Relaxed crystal structures

Sc2ZnGe (Fm-3m), relaxed in r2SCAN:
{"group": "Fm-3m", "cell": {"a": 6.635}, "sites": [["Sc", "8c", 0.25, 0.25, 0.25], ["Zn", "4b", 0.5, 0.5, 0.5], ["Ge", "4a", 0, 0, 0]]}

Li4PdZnGe2 (P-4m2), relaxed in r2SCAN:
{"group": "P-4m2", "cell": {"a": 4.261, "c": 6.132}, "sites": [["Zn", "1a", 0, 0, 0], ["Pd", "1c", 0.5, 0.5, 0.5], ["Ge", "2g", 0, 0.5, 0.2558], ["Li", "2g", 0, 0.5, 0.7456], ["Li", "1b", 0.5, 0.5, 0], ["Li", "1d", 0, 0, 0.5]]}

Li4PdCdGe2 (P-4m2), relaxed in r2SCAN:
{"group": "P-4m2", "cell": {"a": 4.376, "c": 6.295}, "sites": [["Cd", "1a", 0, 0, 0], ["Pd", "1c", 0.5, 0.5, 0.5], ["Ge", "2g", 0, 0.5, 0.2742], ["Li", "2g", 0, 0.5, 0.7279], ["Li", "1b", 0.5, 0.5, 0], ["Li", "1d", 0, 0, 0.5]]}

Li4RhAlGe2 (P-4m2), relaxed in r2SCAN:
{"group": "P-4m2", "cell": {"a": 4.222, "c": 6.277}, "sites": [["Al", "1a", 0, 0, 0], ["Rh", "1c", 0.5, 0.5, 0.5], ["Ge", "2g", 0, 0.5, 0.268], ["Li", "2g", 0, 0.5, 0.7317], ["Li", "1b", 0.5, 0.5, 0], ["Li", "1d", 0, 0, 0.5]]}

Li4PdCdGe2 (R3m), relaxed in r2SCAN:
{"group": "R3m", "cell": {"a": 4.378, "c": 21.743}, "sites": [["Cd", "3a", 0, 0, 0], ["Ge", "3a", 0, 0, 0.129], ["Li", "3a", 0, 0, 0.2478], ["Li", "3a", 0, 0, 0.3794], ["Pd", "3a", 0, 0, 0.4982], ["Ge", "3a", 0, 0, 0.6177], ["Li", "3a", 0, 0, 0.7525], ["Li", "3a", 0, 0, 0.8711]]}

Li4PtCdGe2 (R3m), relaxed in r2SCAN:
{"group": "R3m", "cell": {"a": 4.361, "c": 21.733}, "sites": [["Cd", "3a", 0, 0, 0], ["Ge", "3a", 0, 0, 0.1298], ["Li", "3a", 0, 0, 0.2476], ["Li", "3a", 0, 0, 0.3795], ["Pt", "3a", 0, 0, 0.4982], ["Ge", "3a", 0, 0, 0.6171], ["Li", "3a", 0, 0, 0.7551], ["Li", "3a", 0, 0, 0.8721]]}

Li4PtHgGe2 (R3m), relaxed in r2SCAN:
{"group": "R3m", "cell": {"a": 4.359, "c": 21.766}, "sites": [["Hg", "3a", 0, 0, 0], ["Ge", "3a", 0, 0, 0.1295], ["Li", "3a", 0, 0, 0.2469], ["Li", "3a", 0, 0, 0.3772], ["Pt", "3a", 0, 0, 0.4969], ["Ge", "3a", 0, 0, 0.6144], ["Li", "3a", 0, 0, 0.7531], ["Li", "3a", 0, 0, 0.8716]]}

Li4PtZnGe2 (R3m), relaxed in r2SCAN:
{"group": "R3m", "cell": {"a": 4.262, "c": 21.224}, "sites": [["Zn", "3a", 0, 0, 0], ["Pt", "3a", 0, 0, 0.1262], ["Li", "3a", 0, 0, 0.2475], ["Li", "3a", 0, 0, 0.373], ["Ge", "3a", 0, 0, 0.4933], ["Ge", "3a", 0, 0, 0.6233], ["Li", "3a", 0, 0, 0.7498], ["Li", "3a", 0, 0, 0.8705]]}
